Relaxed surfaces of VO2 (C2/m)

Miller indices refer to the conventional cell with roughly a = 12.1 Å, b = 3.7 Å, c = 6.4 Å, beta = 107.2°. A slab's termination, or an adsorbate's site, needn't be the most stable one. Unless it was free, the lattice is the bulk crystal's, which may come from another functional.

A (40-1) slab (32 O and 16 V atoms, net moment 16 μB), relaxed in r2SCAN:
48
Lattice="3.6554 0 0 1.8277 12.5527 0 0 0 25.5933" pbc="T T F"
O 3.655 2.317 7.324
O 1.828 4.404 7.434
V 3.655 4.355 7.813
O 1.828 8.485 8.004
O 3.655 6.266 8.174
O 1.828 12.159 8.302
V 3.655 7.922 8.468
V 1.828 10.491 8.593
O 3.655 10.048 8.655
V 3.655 1.521 8.758
O 1.828 1.334 9.263
O 3.655 3.526 9.425
O 3.655 7.988 10.274
O 1.828 10.151 10.381
O 3.655 1.459 10.945
V 3.655 10.003 10.899
V 1.828 0.967 11.181
O 3.655 11.83 11.232
V 3.655 3.717 11.286
O 3.655 5.379 11.435
O 1.828 3.262 11.527
V 3.655 7.211 11.954
O 1.828 7.117 12.38
O 3.655 9.197 12.475
O 1.828 1.147 13.118
O 3.655 3.228 13.214
V 1.828 3.134 13.64
O 3.655 7.083 14.067
O 1.828 4.965 14.158
V 1.828 6.628 14.307
V 3.655 9.377 14.413
O 3.655 11.067 14.361
O 1.828 8.885 14.649
V 1.828 0.341 14.694
O 3.655 0.193 15.212
O 1.828 2.357 15.319
O 1.828 6.819 16.168
O 3.655 9.01 16.33
V 1.828 8.823 16.835
O 1.828 0.297 16.938
V 1.828 12.406 17.001
V 1.828 2.422 17.125
O 1.828 10.738 17.292
O 1.828 4.078 17.419
O 3.655 1.86 17.589
V 1.828 5.99 17.781
O 3.655 5.94 18.159
O 1.828 8.028 18.269

A (60-1) slab (48 O and 24 V atoms, net moment 24 μB), relaxed in r2SCAN:
72
Lattice="3.6554 0 0 1.8277 18.5132 0 0 0 25.3513" pbc="T T F"
O 3.655 6.185 7.01
O 3.655 2.564 7.432
O 1.828 16.99 7.435
O 3.655 9.725 7.594
V 3.655 4.632 7.66
O 3.655 14.921 7.673
O 1.828 4.192 7.809
V 3.655 8.062 7.847
V 3.655 16.981 7.814
O 1.828 0.414 7.917
V 1.828 2.086 7.985
O 1.828 7.713 8.183
O 3.655 12.388 8.996
V 3.655 14.383 9.225
V 3.655 10.763 9.305
O 3.655 4.644 9.49
O 3.655 16.426 9.547
O 3.655 8.184 9.722
O 1.828 10.268 9.658
O 1.828 14.258 9.732
O 1.828 2.416 9.768
V 1.828 4.386 10.056
V 1.828 7.8 10.113
O 1.828 6.222 10.53
O 1.828 0.066 11.238
O 3.655 10.666 11.258
V 3.655 16.935 11.348
O 3.655 14.62 11.382
V 1.828 1.965 11.613
O 1.828 16.539 11.648
V 1.828 10.517 11.725
V 1.828 14.126 11.697
O 1.828 3.908 11.822
O 1.828 8.563 11.777
O 1.828 12.492 11.896
O 3.655 1.856 12.02
O 3.655 16.808 13.331
O 1.828 6.173 13.455
O 1.828 14.756 13.529
V 1.828 8.147 13.626
O 1.828 10.101 13.574
O 1.828 2.125 13.703
V 1.828 4.538 13.654
V 1.828 16.699 13.739
V 3.655 1.729 14.003
O 3.655 4.044 13.97
O 3.655 0.085 14.114
O 3.655 7.999 14.093
O 1.828 12.442 14.822
V 1.828 10.865 15.238
V 1.828 14.279 15.296
O 1.828 4.406 15.619
O 3.655 10.481 15.63
O 1.828 16.249 15.583
O 1.828 8.396 15.693
O 3.655 2.239 15.804
O 3.655 14.02 15.861
V 3.655 7.901 16.046
V 3.655 4.282 16.126
O 3.655 6.276 16.355
O 1.828 10.952 17.168
V 1.828 16.579 17.366
O 1.828 18.251 17.434
V 3.655 1.683 17.538
V 3.655 10.603 17.504
O 1.828 14.472 17.542
O 3.655 3.744 17.679
V 3.655 14.033 17.691
O 3.655 8.94 17.757
O 1.828 1.674 17.916
O 3.655 16.101 17.92
O 3.655 12.479 18.341

A (31-2) slab (40 O and 20 V atoms, net moment 20 μB), relaxed in r2SCAN:
60
Lattice="7.6589 0 0 -1.9455 7.8908 0 0 0 25.7904" pbc="T T F"
O 3.374 5.841 7.197
O 1.787 1.312 7.371
O -0.616 2.633 7.483
O 0.783 5.044 7.477
V 2.252 5.659 8.287
V 2.984 0.905 8.496
V -0.392 4.069 8.486
V 0.244 1.463 8.618
O 2.061 7.313 9.112
O 5.637 4.246 9.195
O 4.02 2.029 9.373
O 6.589 0.706 9.469
O 1.638 0.348 9.619
O 0.574 3 9.617
O 2.87 4.621 9.574
O 0.232 5.455 9.883
V 4.432 3.687 10.377
V 5.098 0.714 10.492
V 0.323 6.971 10.795
V 1.414 4.199 10.981
O 5.268 2.369 11.568
O 2.797 3.213 11.606
O 3.398 0.426 11.661
O -1.024 6.883 11.738
O 5.032 4.804 11.826
O 1.665 5.878 11.756
O 3.879 7.43 11.85
O 0.012 3.76 12.17
V 5.094 6.413 12.72
V 3.239 1.945 12.94
V 6.164 3.565 12.85
V 2.364 6.988 13.07
O 1.733 1.75 13.621
O 3.579 5.971 13.94
O 4.372 0.706 13.965
O 5.793 7.523 14.034
O 6.005 5.084 14.129
O 0.823 6.518 14.053
O 6.606 2.298 14.184
O 4.136 3.142 14.223
V 0.331 1.311 14.81
V -0.524 6.431 14.996
V 4.306 4.796 15.298
V 4.971 1.823 15.414
O 1.512 0.055 15.908
O 6.533 0.889 16.217
O 1.17 2.511 16.173
O 0.107 5.163 16.172
O 2.815 4.804 16.321
O 5.384 3.482 16.417
O 3.766 1.264 16.595
O 5.397 6.088 16.679
V 1.501 4.047 17.173
V 2.137 1.442 17.305
V 6.42 4.606 17.294
V 5.206 7.742 17.503
O 0.962 0.466 18.314
O 2.361 2.878 18.307
O -0.043 4.198 18.42
O 4.084 7.56 18.593

A (11-2) slab (40 O and 20 V atoms, net moment 20 μB), relaxed in r2SCAN:
60
Lattice="6.271 0 0 2.3761 8.9296 0 0 0 29.6389" pbc="T T F"
O 7.212 5.893 7.365
O 5.151 7.365 8.077
V 6.825 6.785 8.596
O 2.333 7.289 9.169
V 4.156 7.963 9.424
O 3.818 2.12 9.737
O 6.709 5.703 10.026
O 6.061 8.294 10.113
O 1.51 0.682 10.342
V 2.348 6.106 10.734
V 3.557 1.024 10.834
O 4.149 6.724 10.792
V 5.889 6.617 11.569
O 5.155 0.933 11.696
V 0.698 1.421 11.829
O 2.653 4.568 11.782
O 7.793 7.113 11.9
O 2.663 1.768 12.358
O 5.69 5.346 12.627
O 6.8 2.978 12.731
O 5.703 8.109 12.725
V 2.433 3.551 13.116
O 0.728 0.201 13.212
V 7.575 8.535 13.227
V 2.457 0.236 14.03
O 4.093 3.479 14.037
V 5.836 4.082 14.036
O 4.366 0.749 14.373
O 1.546 4.421 14.523
O 7.819 7.207 14.481
O 2.227 1.818 15.116
O 4.602 7.961 15.158
O 5.678 5.49 15.266
V 4.208 2.158 15.603
O 5.952 2.76 15.602
V 7.588 6.003 15.609
O 3.046 6.038 16.427
V 4.845 6.634 16.412
V 1.341 2.688 16.522
O 3.244 3.261 16.908
O 6.718 7.06 16.914
O 4.354 0.893 17.012
O 7.381 4.471 17.281
O 4.627 8.056 17.739
V 3.075 4.818 17.81
O 1.12 1.671 17.857
O 4.89 5.306 17.943
V 6.531 8.551 18.07
V 6.487 5.215 18.805
O 8.271 8.445 18.847
V 1.425 0.133 18.905
O 2.263 5.557 19.297
O 6.36 6.875 19.526
O 3.335 0.536 19.613
O 6.227 4.119 19.902
V 1.994 7.206 20.215
O 3.817 7.88 20.47
V 5.596 8.383 21.043
O 7.27 7.804 21.562
O 2.832 0.346 22.274

A (60-1) slab (48 O and 24 V atoms, net moment 24 μB), relaxed in r2SCAN:
72
Lattice="3.6554 0 0 1.8277 18.5132 0 0 0 27.3502" pbc="T T F"
O 3.655 6.645 6.848
V 3.655 5.061 7.502
O 1.828 4.591 7.581
O 3.655 9.99 7.636
V 3.655 8.294 7.835
O 1.828 7.973 8.156
O 3.655 12.575 8.887
O 3.655 4.518 9.342
V 3.655 10.964 9.284
O 1.828 10.516 9.647
O 3.655 16.02 9.609
O 3.655 8.22 9.703
O 1.828 2.377 9.836
V 1.828 4.255 9.807
V 3.655 14.355 9.822
V 1.828 7.759 10.043
O 1.828 14.021 10.14
O 1.828 6.155 10.303
O 3.655 18.492 11.134
O 3.655 10.738 11.24
V 3.655 16.865 11.406
V 1.828 1.888 11.47
O 1.828 3.906 11.647
O 1.828 8.55 11.695
V 1.828 10.497 11.728
O 3.655 14.436 11.704
O 1.828 16.425 11.73
O 3.655 1.793 11.948
V 1.828 13.981 12.074
O 1.828 12.366 12.281
O 1.828 6.17 13.246
V 1.828 4.532 13.405
O 3.655 16.809 13.359
V 1.828 8.125 13.537
O 1.828 2.173 13.556
O 1.828 10.065 13.571
O 3.655 4.099 13.795
O 1.828 14.72 13.779
V 1.828 16.66 13.813
V 3.655 1.74 13.945
O 3.655 7.976 13.992
O 3.655 0.102 14.104
O 1.828 12.419 15.069
V 1.828 10.804 15.276
O 1.828 4.479 15.403
O 1.828 8.36 15.621
O 3.655 10.349 15.646
V 1.828 14.287 15.622
O 3.655 2.366 15.703
O 1.828 16.235 15.655
V 3.655 4.384 15.881
V 3.655 7.92 15.944
O 3.655 14.047 16.11
O 3.655 6.293 16.217
O 3.655 0.117 17.047
O 1.828 10.764 17.21
V 1.828 17.026 17.308
V 3.655 2.016 17.544
O 3.655 3.894 17.515
V 3.655 10.43 17.528
O 3.655 16.565 17.647
O 3.655 8.765 17.741
O 1.828 14.269 17.704
O 1.828 1.754 18.008
V 3.655 13.821 18.066
O 3.655 12.21 18.463
O 1.828 16.812 19.194
V 3.655 16.491 19.516
O 3.655 14.795 19.715
V 1.828 1.21 19.848
O 3.655 1.681 19.77
O 3.655 18.14 20.502

A (22-1) slab (48 O and 24 V atoms, net moment 24 μB), relaxed in r2SCAN:
72
Lattice="6.271 0 0 1.6775 12.5736 0 0 0 26.3438" pbc="T T F"
O 4.527 10.34 7.272
O 6.722 11.897 7.419
V 6.245 10.478 7.91
O 1.773 9.748 8.121
O 6.106 8.245 8.344
V 3.491 10.308 8.72
O 6.156 4.465 9.039
O 1.934 6.28 8.951
V 1.674 8.02 9.037
O 3.545 8.584 9.358
O 5.58 10.6 9.518
V 1.735 4.632 9.706
V 5.3 8.168 9.929
O 1.739 2.663 10.022
O 3.559 4.217 10.105
O 5.07 6.568 10.291
O 3.269 11.242 10.312
V 5.3 4.706 10.45
O 7.154 8.404 10.588
O 3.666 0.633 10.722
V 3.465 2.43 10.894
O 5.271 2.863 11.126
V 5.141 11.535 11.151
O 0.891 4.78 11.338
O 5.01 9.169 11.572
O 0.603 0.777 11.721
V 0.773 2.437 11.657
O 6.883 11.02 11.788
V 2.39 11.513 11.99
O 2.684 2.606 12.4
V 6.935 9.167 12.387
O 5.04 5.211 12.494
O 2.44 9.576 12.623
O 4.23 11.541 12.787
O 7.117 7.207 12.862
V 6.905 5.607 13.102
V 4.119 8.987 13.242
O 3.906 7.387 13.482
O 0.522 3.053 13.557
O 2.312 5.018 13.721
O 5.984 9.383 13.85
O 2.068 11.988 13.943
V 4.088 5.427 13.957
V 2.362 3.081 14.354
O 2.471 1.244 14.623
O 4.14 3.574 14.556
V 3.979 12.157 14.687
O 6.013 5.426 14.771
O 3.862 9.814 15.006
V 5.882 3.059 15.193
O 5.752 11.731 15.218
V 7.559 12.164 15.45
O 5.68 1.388 15.621
O 3.869 6.19 15.756
V 5.723 9.888 15.893
O 1.484 3.352 16.032
O 5.953 8.026 16.053
O 7.465 10.378 16.239
O 3.013 11.931 16.322
V 5.723 6.426 16.415
V 3.017 9.962 16.638
O 5.443 3.994 16.826
O 1.207 6.01 16.986
V 3.078 6.574 17.307
O 4.867 10.129 17.305
O 2.818 8.314 17.393
V 1.261 4.286 17.624
O 4.917 6.349 18
O 2.979 4.847 18.223
V 4.778 4.116 18.434
O 4.301 2.697 18.925
O 6.496 4.254 19.072

A (20-1) slab (24 O and 12 V atoms, net moment 12 μB), relaxed in r2SCAN:
36
Lattice="3.6554 0 0 1.8277 7.4377 0 0 0 28.3431" pbc="T T F"
O 3.655 0.563 7.199
V 1.828 0.934 7.441
O 1.828 2.539 7.979
O 1.828 5.25 8.064
O 3.655 7.18 8.862
V 1.828 3.983 9.138
V 1.828 6.876 9.224
O 3.655 3.672 9.534
O 3.655 0.986 10.361
O 1.828 5.565 10.481
V 3.655 2.475 11.103
O 1.828 2.998 11.076
O 3.655 4.478 12.298
V 1.828 5.038 12.264
O 3.655 1.932 12.921
O 1.828 6.501 13.012
O 1.828 3.801 13.859
V 3.655 3.488 14.116
V 3.655 0.599 14.227
O 1.828 0.286 14.484
O 3.655 5.023 15.331
O 3.655 2.154 15.422
O 1.828 7.046 16.045
V 3.655 6.486 16.079
V 3.655 1.612 17.24
O 1.828 1.089 17.267
O 3.655 5.959 17.862
O 3.655 3.1 17.982
O 3.655 0.415 18.809
V 3.655 4.648 19.119
V 1.828 0.103 19.205
O 1.828 4.344 19.481
O 3.655 6.274 20.279
O 1.828 1.548 20.364
V 1.828 3.153 20.902
O 3.655 3.524 21.144
